Relaxed surfaces of CsTi8Sb9 (P-6m2)

Miller indices refer to the conventional cell with roughly a = 4.1 Å, c = 31.0 Å. A slab's termination, or an adsorbate's site, needn't be the most stable one. Unless it was free, the lattice is the bulk crystal's, which may come from another functional.

A (0001) slab (2 Cs, 18 Sb and 16 Ti atoms), relaxed in r2SCAN+rVV10 with the first 30 atoms held:
36
Lattice="4.0494 0 0 0 7.0138 0 0 0 46.7795" pbc="T T F"
Ti 0 0 12.541
Ti 2.025 3.507 12.541
Sb 2.025 1.169 14.166
Sb 0 4.676 14.166
Ti 0 0 15.703
Ti 2.025 3.507 15.703
Sb 0 2.338 17.242
Sb 2.025 5.845 17.242
Ti 0 0 18.766
Ti 2.025 3.507 18.766
Sb 2.025 1.169 20.311
Sb 0 4.676 20.311
Ti 0 0 21.853
Ti 2.025 3.507 21.853
Sb 0 2.338 23.39
Sb 2.025 5.845 23.39
Ti 0 0 24.927
Ti 2.025 3.507 24.927
Sb 2.025 1.169 26.469
Sb 0 4.676 26.469
Ti 0 0 28.014
Ti 2.025 3.507 28.014
Sb 0 2.338 29.537
Sb 2.025 5.845 29.537
Ti 0 0 31.077
Ti 2.025 3.507 31.077
Sb 2.025 1.169 32.614
Sb 0 4.676 32.614
Ti 0 0 34.239
Ti 2.025 3.507 34.239
Cs 2.025 1.21 8.415
Sb 0 2.379 11.1
Sb 2.025 5.804 11.075
Sb 0 2.298 35.705
Sb 2.025 5.886 35.68
Cs 0 4.717 38.365

A (10-11) slab (3 Cs, 27 Sb and 24 Ti atoms), relaxed in r2SCAN+rVV10 with the first 21 atoms held:
54
Lattice="4.0494 0 0 2.0247 30.6011 0 0 0 28.1365" pbc="T T F"
Sb 4.049 20.671 12.274
Sb 2.025 11.371 12.378
Ti 4.049 3.518 12.649
Ti 4.049 6.66 13.011
Sb 4.049 26.781 12.979
Sb 2.025 17.488 13.084
Ti 4.049 9.702 13.362
Sb 2.025 1.945 13.644
Ti 4.049 12.769 13.716
Sb 2.025 23.593 13.788
Ti 4.049 15.823 14.068
Sb 2.025 8.055 14.349
Ti 4.049 18.889 14.422
Cs 2.025 29.529 14.473
Ti 4.049 21.932 14.773
Sb 2.025 14.162 15.053
Ti 4.049 25.073 15.135
Sb 4.049 4.865 15.158
Sb 2.025 20.269 15.758
Sb 4.049 10.969 15.862
Ti 2.025 3.116 16.133
Sb 4.049 5.728 8.167
Sb 4.049 11.79 8.831
Ti 2.025 4.101 9.329
Sb 4.049 17.907 9.543
Ti 2.025 6.993 9.568
Ti 2.025 10.211 9.91
Sb 4.049 2.401 10.082
Ti 2.025 13.07 10.24
Sb 4.049 23.997 10.255
Ti 2.025 16.331 10.615
Cs 4.049 30.001 10.597
Sb 4.049 8.478 10.842
Ti 2.025 19.196 10.958
Ti 2.025 22.416 11.314
Sb 4.049 14.573 11.528
Sb 2.025 5.28 11.748
Ti 2.025 25.315 11.761
Sb 2.025 26.486 16.425
Ti 2.025 6.377 16.476
Sb 4.049 17.076 16.616
Ti 2.025 9.209 16.812
Ti 2.025 12.462 17.178
Sb 4.049 1.712 17.26
Sb 4.049 23.163 17.314
Ti 2.025 15.31 17.517
Sb 4.049 7.649 17.899
Ti 2.025 18.595 17.91
Ti 2.025 21.41 18.218
Ti 2.025 24.773 18.494
Sb 4.049 13.736 18.599
Cs 4.049 29.141 18.659
Sb 4.049 19.855 19.325
Sb 4.049 25.529 20.059

A (10-10) slab (3 Cs, 27 Sb and 24 Ti atoms), relaxed in r2SCAN+rVV10 with the first 23 atoms held:
54
Lattice="4.0494 0 0 0 30.3995 0 0 0 26.9007" pbc="T T F"
Cs 2.025 0 11.697
Sb 2.025 5.976 11.697
Sb 2.025 12.121 11.697
Sb 2.025 18.279 11.697
Sb 2.025 24.424 11.697
Ti 0 4.351 12.866
Ti 0 7.513 12.866
Ti 0 10.576 12.866
Ti 0 13.663 12.866
Ti 0 16.737 12.866
Ti 0 19.824 12.866
Ti 0 22.887 12.866
Ti 0 26.049 12.866
Sb 2.025 2.902 14.035
Sb 2.025 9.052 14.035
Sb 2.025 15.2 14.035
Sb 2.025 21.347 14.035
Sb 2.025 27.498 14.035
Cs 0 0 15.204
Sb 0 5.976 15.204
Sb 0 12.121 15.204
Sb 0 18.279 15.204
Sb 0 24.424 15.204
Sb 0 6.02 8.142
Sb 0 12.129 8.127
Sb 0 18.271 8.127
Sb 0 24.38 8.142
Ti 2.025 7.456 9.37
Ti 2.025 10.682 9.376
Ti 2.025 13.564 9.378
Ti 2.025 16.836 9.378
Ti 2.025 19.718 9.376
Ti 2.025 22.944 9.37
Ti 2.025 4.514 9.452
Ti 2.025 25.886 9.452
Sb 0 2.957 10.461
Sb 0 9.064 10.498
Sb 0 15.2 10.488
Sb 0 21.336 10.498
Sb 0 27.442 10.461
Ti 2.025 7.623 16.33
Ti 2.025 13.76 16.337
Ti 2.025 16.639 16.337
Ti 2.025 22.777 16.33
Ti 2.025 4.208 16.361
Ti 2.025 10.478 16.35
Ti 2.025 19.922 16.35
Ti 2.025 26.191 16.361
Sb 0 9.05 17.606
Sb 0 15.2 17.594
Sb 0 21.35 17.606
Sb 0 2.976 17.657
Sb 0 27.423 17.657
Cs 2.025 0 19.169

A (20-23) slab (6 Cs, 54 Sb and 48 Ti atoms), relaxed in r2SCAN+rVV10 with the first 53 atoms held:
108
Lattice="4.0494 0 0 2.0247 61.7026 0 0 0 29.9435" pbc="T T F"
Sb 4.049 57.448 12.436
Ti 4.049 3.091 12.52
Sb 2.025 10.947 12.693
Sb 2.025 38.675 12.746
Ti 2.025 25.069 12.764
Ti 4.049 46.446 12.904
Ti 4.049 6.207 13.059
Sb 4.049 20.238 13.115
Sb 2.025 54.22 13.063
Sb 2.025 1.464 13.425
Sb 4.049 35.444 13.373
Ti 4.049 49.488 13.431
Ti 4.049 9.225 13.582
Sb 2.025 17.014 13.743
Sb 2.025 44.732 13.794
Ti 4.049 52.506 13.953
Ti 4.049 12.267 14.108
Cs 2.025 60.108 14.082
Sb 4.049 26.298 14.163
Ti 2.025 33.643 14.248
Sb 4.049 41.499 14.421
Sb 2.025 7.524 14.474
Ti 4.049 55.622 14.492
Ti 4.049 15.296 14.632
Sb 2.025 23.069 14.791
Ti 2.025 36.759 14.787
Sb 2.025 50.79 14.842
Sb 4.049 4.294 15.101
Ti 4.049 18.337 15.159
Sb 4.049 32.016 15.153
Ti 2.025 39.777 15.309
Sb 2.025 13.582 15.522
Sb 4.049 47.567 15.471
Ti 4.049 21.356 15.681
Cs 2.025 28.958 15.81
Ti 2.025 42.819 15.836
Sb 2.025 56.85 15.891
Ti 2.025 2.493 15.976
Sb 4.049 10.349 16.149
Ti 4.049 24.471 16.22
Sb 4.049 38.077 16.202
Ti 2.025 45.848 16.36
Ti 2.025 5.609 16.515
Sb 4.049 53.622 16.519
Sb 2.025 19.64 16.57
Sb 2.025 34.846 16.829
Sb 4.049 0.866 16.881
Ti 2.025 48.89 16.886
Ti 2.025 8.627 17.037
Sb 4.049 16.416 17.199
Sb 4.049 44.134 17.25
Ti 2.025 51.908 17.409
Cs 4.049 59.51 17.538
Sb 4.049 5.574 8.161
Ti 2.025 3.887 9.222
Sb 4.049 11.567 9.175
Ti 2.025 6.75 9.638
Sb 4.049 2.149 9.879
Sb 2.025 36.137 9.856
Ti 2.025 9.929 10.163
Sb 4.049 17.636 10.231
Cs 4.049 60.897 10.311
Ti 2.025 12.765 10.655
Ti 4.049 34.435 10.89
Sb 2.025 42.104 10.922
Sb 4.049 8.149 10.999
Ti 2.025 16 11.214
Sb 4.049 23.731 11.289
Ti 4.049 37.313 11.336
Ti 2.025 56.167 11.367
Sb 2.025 32.709 11.596
Sb 2.025 4.904 11.714
Ti 2.025 18.844 11.716
Ti 4.049 40.462 11.901
Sb 4.049 14.193 12.024
Cs 4.049 29.69 11.972
Sb 2.025 48.16 12.004
Ti 2.025 22.076 12.262
Ti 4.049 43.332 12.387
Ti 2.025 11.761 17.557
Sb 2.025 25.805 17.592
Ti 4.049 32.907 17.668
Sb 4.049 6.922 17.945
Sb 2.025 40.891 17.926
Ti 2.025 55.039 17.918
Ti 2.025 14.613 18.034
Ti 4.049 36.272 18.221
Sb 4.049 50.197 18.215
Sb 4.049 22.434 18.287
Ti 2.025 17.834 18.613
Sb 2.025 31.485 18.735
Ti 4.049 39.069 18.738
Sb 4.049 12.982 19.029
Sb 2.025 46.968 18.963
Ti 2.025 20.631 19.092
Ti 4.049 42.332 19.29
Sb 4.049 55.997 19.396
Ti 2.025 23.971 19.557
Sb 2.025 37.446 19.729
Ti 4.049 45.164 19.77
Sb 2.025 53.105 19.949
Cs 4.049 28.291 19.995
Sb 4.049 19.009 20.098
Ti 4.049 48.425 20.312
Ti 4.049 51.277 20.683
Sb 2.025 43.536 20.772
Sb 4.049 24.615 21.171
Sb 2.025 49.666 21.736

A (20-21) slab (6 Cs, 54 Sb and 48 Ti atoms), relaxed in r2SCAN+rVV10 with the first 49 atoms held:
108
Lattice="4.0494 0 0 2.0247 60.9001 0 0 0 28.7061" pbc="T T F"
Sb 2.025 11.764 12.045
Sb 4.049 32.977 12.098
Ti 2.025 52.996 12.081
Ti 2.025 56.153 12.263
Sb 2.025 17.912 12.4
Sb 4.049 39.117 12.452
Ti 4.049 3.94 12.765
Sb 2.025 24.046 12.753
Sb 4.049 45.254 12.806
Ti 4.049 7.097 12.947
Ti 4.049 10.154 13.123
Cs 2.025 30.012 13.098
Sb 4.049 51.392 13.16
Ti 4.049 13.236 13.301
Sb 2.025 35.979 13.442
Ti 4.049 16.305 13.478
Sb 4.049 57.532 13.514
Ti 4.049 19.387 13.656
Sb 2.025 2.426 13.848
Ti 4.049 22.445 13.832
Sb 2.025 42.113 13.795
Ti 4.049 25.602 14.014
Sb 2.025 8.566 14.202
Sb 2.025 48.261 14.15
Ti 4.049 34.289 14.515
Sb 2.025 54.395 14.504
Sb 2.025 14.703 14.556
Ti 4.049 37.446 14.697
Cs 2.025 60.362 14.848
Sb 2.025 20.841 14.91
Ti 4.049 40.504 14.874
Ti 4.049 43.585 15.051
Sb 4.049 5.428 15.192
Ti 4.049 46.654 15.228
Sb 2.025 26.981 15.264
Ti 4.049 49.736 15.406
Sb 4.049 11.562 15.546
Sb 2.025 32.775 15.599
Ti 4.049 52.794 15.582
Ti 4.049 55.951 15.765
Sb 4.049 17.71 15.901
Sb 2.025 38.915 15.953
Ti 2.025 3.738 16.266
Sb 4.049 23.844 16.254
Sb 2.025 45.052 16.307
Ti 2.025 6.895 16.448
Ti 2.025 9.953 16.624
Cs 4.049 29.811 16.599
Sb 2.025 51.19 16.661
Sb 4.048 5.9 8.16
Sb 4.049 11.979 8.479
Sb 4.049 18.109 8.833
Sb 4.049 24.205 9.199
Ti 2.022 4.341 9.408
Ti 2.023 7.24 9.488
Ti 2.024 10.464 9.647
Ti 2.024 13.336 9.813
Sb 4.049 36.181 9.927
Ti 2.024 16.605 10.002
Ti 2.025 19.481 10.164
Sb 4.049 42.323 10.249
Sb 4.047 2.69 10.259
Ti 2.025 22.702 10.347
Ti 2.025 25.634 10.596
Sb 4.049 48.453 10.6
Sb 4.048 8.79 10.679
Cs 4.048 60.638 10.948
Sb 4.049 14.908 11.015
Sb 4.049 54.61 10.984
Ti 2.025 34.604 11.153
Ti 2.025 37.572 11.214
Sb 4.049 21.033 11.378
Ti 2.025 40.799 11.408
Ti 2.025 43.693 11.574
Sb 4.049 27.131 11.69
Sb 2.025 5.648 11.761
Ti 2.025 46.943 11.765
Ti 2.025 49.842 11.918
Ti 2.025 13.125 16.784
Ti 2.025 16.015 16.936
Sb 4.049 35.763 17.018
Sb 2.025 57.433 16.972
Ti 2.025 19.282 17.142
Ti 2.025 22.136 17.284
Sb 4.049 41.909 17.343
Sb 4.049 2.396 17.471
Ti 2.025 25.541 17.51
Sb 4.049 8.361 17.72
Sb 4.049 48.057 17.7
Ti 2.024 33.913 18.012
Sb 4.05 54.172 18.045
Sb 4.049 14.506 18.109
Ti 2.024 37.365 18.179
Ti 2.025 40.2 18.36
Sb 4.049 20.639 18.476
Ti 2.025 43.491 18.537
Ti 2.025 46.347 18.7
Sb 4.049 26.695 18.874
Ti 2.025 49.646 18.906
Cs 4.049 60.229 19.049
Ti 2.025 52.473 19.05
Ti 2.025 55.844 19.139
Sb 4.049 32.607 19.23
Sb 4.049 38.712 19.542
Sb 4.049 44.847 19.881
Sb 4.049 50.987 20.246
Cs 2.025 29.558 20.572
Sb 4.05 56.708 20.648

A (20-23) slab (6 Cs, 54 Sb and 48 Ti atoms), relaxed in r2SCAN+rVV10 with the first 53 atoms held:
108
Lattice="4.0494 0 0 2.0247 61.7026 0 0 0 29.9435" pbc="T T F"
Sb 4.049 57.448 12.436
Ti 4.049 3.091 12.52
Sb 2.025 10.947 12.693
Sb 2.025 38.675 12.746
Ti 2.025 25.069 12.764
Ti 4.049 46.446 12.904
Ti 4.049 6.207 13.059
Sb 4.049 20.238 13.115
Sb 2.025 54.22 13.063
Sb 2.025 1.464 13.425
Sb 4.049 35.444 13.373
Ti 4.049 49.488 13.431
Ti 4.049 9.225 13.582
Sb 2.025 17.014 13.743
Sb 2.025 44.732 13.794
Ti 4.049 52.506 13.953
Ti 4.049 12.267 14.108
Cs 2.025 60.108 14.082
Sb 4.049 26.298 14.163
Ti 2.025 33.643 14.248
Sb 4.049 41.499 14.421
Sb 2.025 7.524 14.474
Ti 4.049 55.622 14.492
Ti 4.049 15.296 14.632
Sb 2.025 23.069 14.791
Ti 2.025 36.759 14.787
Sb 2.025 50.79 14.842
Sb 4.049 4.294 15.101
Ti 4.049 18.337 15.159
Sb 4.049 32.016 15.153
Ti 2.025 39.777 15.309
Sb 2.025 13.582 15.522
Sb 4.049 47.567 15.471
Ti 4.049 21.356 15.681
Cs 2.025 28.958 15.81
Ti 2.025 42.819 15.836
Sb 2.025 56.85 15.891
Ti 2.025 2.493 15.976
Sb 4.049 10.349 16.149
Ti 4.049 24.471 16.22
Sb 4.049 38.077 16.202
Ti 2.025 45.848 16.36
Ti 2.025 5.609 16.515
Sb 4.049 53.622 16.519
Sb 2.025 19.64 16.57
Sb 2.025 34.846 16.829
Sb 4.049 0.866 16.881
Ti 2.025 48.89 16.886
Ti 2.025 8.627 17.037
Sb 4.049 16.416 17.199
Sb 4.049 44.134 17.25
Ti 2.025 51.908 17.409
Cs 4.049 59.51 17.538
Sb 4.049 5.534 8.182
Ti 2.025 3.841 9.249
Sb 4.049 11.563 9.175
Ti 2.025 6.729 9.643
Sb 4.049 2.101 9.906
Sb 2.025 36.136 9.857
Ti 2.025 9.925 10.163
Sb 4.049 17.635 10.232
Cs 4.049 60.739 10.278
Ti 2.025 12.762 10.654
Ti 4.049 34.435 10.89
Sb 2.025 42.104 10.923
Sb 4.049 8.143 10.995
Ti 2.025 15.999 11.214
Sb 4.049 23.731 11.289
Ti 4.049 37.313 11.336
Sb 2.025 32.708 11.597
Sb 2.025 4.897 11.723
Ti 2.025 18.844 11.716
Ti 4.049 40.462 11.902
Sb 4.049 14.191 12.024
Cs 4.049 29.687 11.963
Sb 2.025 48.156 12.007
Ti 2.025 22.075 12.263
Ti 4.049 43.332 12.386
Ti 2.025 11.762 17.557
Sb 2.025 25.805 17.591
Ti 4.049 32.906 17.667
Sb 4.049 6.922 17.945
Sb 2.025 40.888 17.926
Ti 2.025 14.613 18.034
Ti 2.025 55.019 17.951
Ti 4.049 36.271 18.221
Sb 4.049 50.185 18.249
Sb 4.049 22.434 18.287
Ti 2.025 17.834 18.612
Sb 2.025 31.483 18.733
Ti 4.049 39.067 18.739
Sb 4.049 12.983 19.029
Sb 2.025 46.955 18.964
Ti 2.025 20.632 19.092
Ti 4.049 42.33 19.287
Sb 4.049 56.397 19.334
Ti 2.025 23.971 19.557
Sb 2.025 37.444 19.73
Ti 4.049 45.154 19.781
Cs 4.049 28.29 19.985
Sb 2.025 52.968 20.007
Sb 4.049 19.01 20.098
Ti 4.049 48.378 20.324
Sb 2.025 43.523 20.777
Ti 4.049 51.176 20.78
Ti 4.049 54.386 20.952
Sb 4.049 24.61 21.173
Sb 2.025 49.562 21.813

A (10-12) slab (3 Cs, 27 Sb and 24 Ti atoms), relaxed in r2SCAN+rVV10 with the first 26 atoms held:
54
Lattice="4.0494 0 0 0 31.1981 0 0 0 28.9481" pbc="T T F"
Sb 0 23.273 12.337
Ti 0 2.662 12.381
Ti 2.025 18.528 12.442
Sb 0 13.759 12.542
Sb 2.025 10.497 12.989
Ti 0 5.744 13.092
Ti 2.025 21.512 13.131
Sb 2.025 0.988 13.194
Cs 0 29.096 13.681
Ti 0 8.728 13.78
Ti 2.025 24.594 13.842
Sb 0 19.75 13.924
Sb 2.025 16.497 14.373
Ti 0 11.736 14.474
Sb 2.025 6.981 14.577
Sb 0 3.721 15.024
Ti 0 14.732 15.165
Sb 0 25.743 15.306
Ti 2.025 1.874 15.798
Sb 2.025 22.484 15.754
Ti 0 17.739 15.859
Sb 2.025 12.971 15.959
Sb 0 9.708 16.406
Ti 2.025 4.955 16.509
Ti 0 20.724 16.548
Sb 0 0.2 16.611
Sb 0 5.448 8.143
Ti 2.025 3.703 9.098
Sb 0 11.328 9.52
Sb 0 1.949 9.671
Ti 2.025 6.511 9.703
Cs 2.025 30.196 9.84
Ti 2.025 9.633 10.405
Sb 0 17.324 10.925
Ti 0 25.399 10.883
Sb 0 7.809 11.148
Ti 2.025 12.443 11.067
Sb 2.025 4.527 11.664
Sb 2.025 26.838 11.655
Ti 2.025 15.627 11.803
Ti 2.025 7.818 17.147
Ti 0 23.819 17.238
Sb 2.025 18.968 17.262
Sb 0 15.699 17.826
Cs 2.025 28.242 17.751
Ti 2.025 11.041 17.883
Sb 0 6.134 18.033
Ti 2.025 13.848 18.531
Sb 2.025 24.605 18.826
Sb 0 21.76 19.153
Ti 2.025 17.076 19.254
Sb 0 12.161 19.43
Ti 2.025 19.894 19.789
Sb 0 18.229 20.75

A (10-12) slab (5 Cs, 45 Sb and 40 Ti atoms), relaxed in r2SCAN+rVV10 with the first 26 atoms held:
90
Lattice="4.0494 0 0 0 31.1981 0 0 0 35.7823" pbc="T T F"
Ti 2.025 1.874 15.798
Sb 2.025 22.484 15.754
Ti 0 17.739 15.859
Sb 2.025 12.971 15.959
Sb 0 9.708 16.406
Ti 2.025 4.955 16.509
Ti 0 20.724 16.548
Sb 0 0.2 16.611
Cs 2.025 28.307 17.098
Ti 2.025 7.94 17.197
Sb 2.025 18.961 17.341
Ti 0 23.805 17.259
Sb 0 15.708 17.79
Ti 2.025 10.948 17.891
Sb 0 6.192 17.994
Sb 2.025 2.932 18.441
Ti 2.025 13.943 18.583
Sb 2.025 24.954 18.724
Ti 0 1.086 19.215
Sb 0 21.696 19.172
Ti 2.025 16.951 19.276
Sb 0 12.183 19.376
Sb 2.025 8.92 19.823
Ti 0 4.167 19.926
Ti 2.025 19.935 19.965
Sb 2.025 30.609 20.028
Sb 0 5.557 8.093
Ti 2.025 3.818 9.054
Cs 2.025 30.234 9.44
Sb 0 11.351 9.53
Sb 0 2.033 9.57
Ti 2.025 6.602 9.653
Ti 2.025 9.672 10.436
Sb 0 17.279 10.908
Ti 2.025 12.442 11.09
Sb 0 7.849 11.152
Sb 2.025 27.003 11.225
Sb 2.025 4.644 11.627
Ti 2.025 15.607 11.822
Sb 0 23.099 12.14
Ti 0 2.749 12.235
Ti 0 25.807 12.389
Sb 0 13.775 12.521
Ti 2.025 18.379 12.47
Sb 2.025 10.51 13.043
Sb 2.025 1.134 13.089
Ti 0 5.817 13.116
Ti 2.025 21.495 13.195
Cs 0 29.352 13.565
Ti 0 8.742 13.787
Ti 2.025 24.341 13.799
Sb 0 19.706 13.906
Sb 2.025 16.468 14.428
Ti 0 11.764 14.485
Sb 2.025 7.007 14.597
Sb 0 3.721 14.979
Ti 0 14.709 15.169
Sb 0 25.751 15.158
Ti 0 7.173 20.623
Ti 2.025 23.07 20.722
Cs 0 27.541 20.686
Sb 0 18.181 20.761
Sb 2.025 14.906 21.187
Ti 0 10.138 21.304
Sb 2.025 5.426 21.354
Sb 0 2.13 21.911
Ti 0 13.17 22.001
Sb 0 24.254 22.202
Ti 2.025 0.16 22.601
Sb 2.025 20.92 22.595
Sb 2.025 11.409 22.729
Ti 0 16.125 22.656
Ti 2.025 3.519 23.305
Sb 0 8.127 23.277
Ti 0 19.157 23.412
Sb 0 29.911 23.643
Ti 2.025 6.271 23.956
Sb 2.025 17.372 24.07
Ti 0 22.274 24.089
Sb 0 14.129 24.647
Ti 2.025 9.502 24.687
Cs 2.025 26.676 24.712
Sb 0 4.609 24.878
Ti 2.025 12.282 25.319
Sb 2.025 23.009 25.718
Sb 0 20.195 25.988
Ti 2.025 15.495 26.079
Sb 0 10.608 26.243
Ti 2.025 18.31 26.598
Sb 0 16.653 27.57
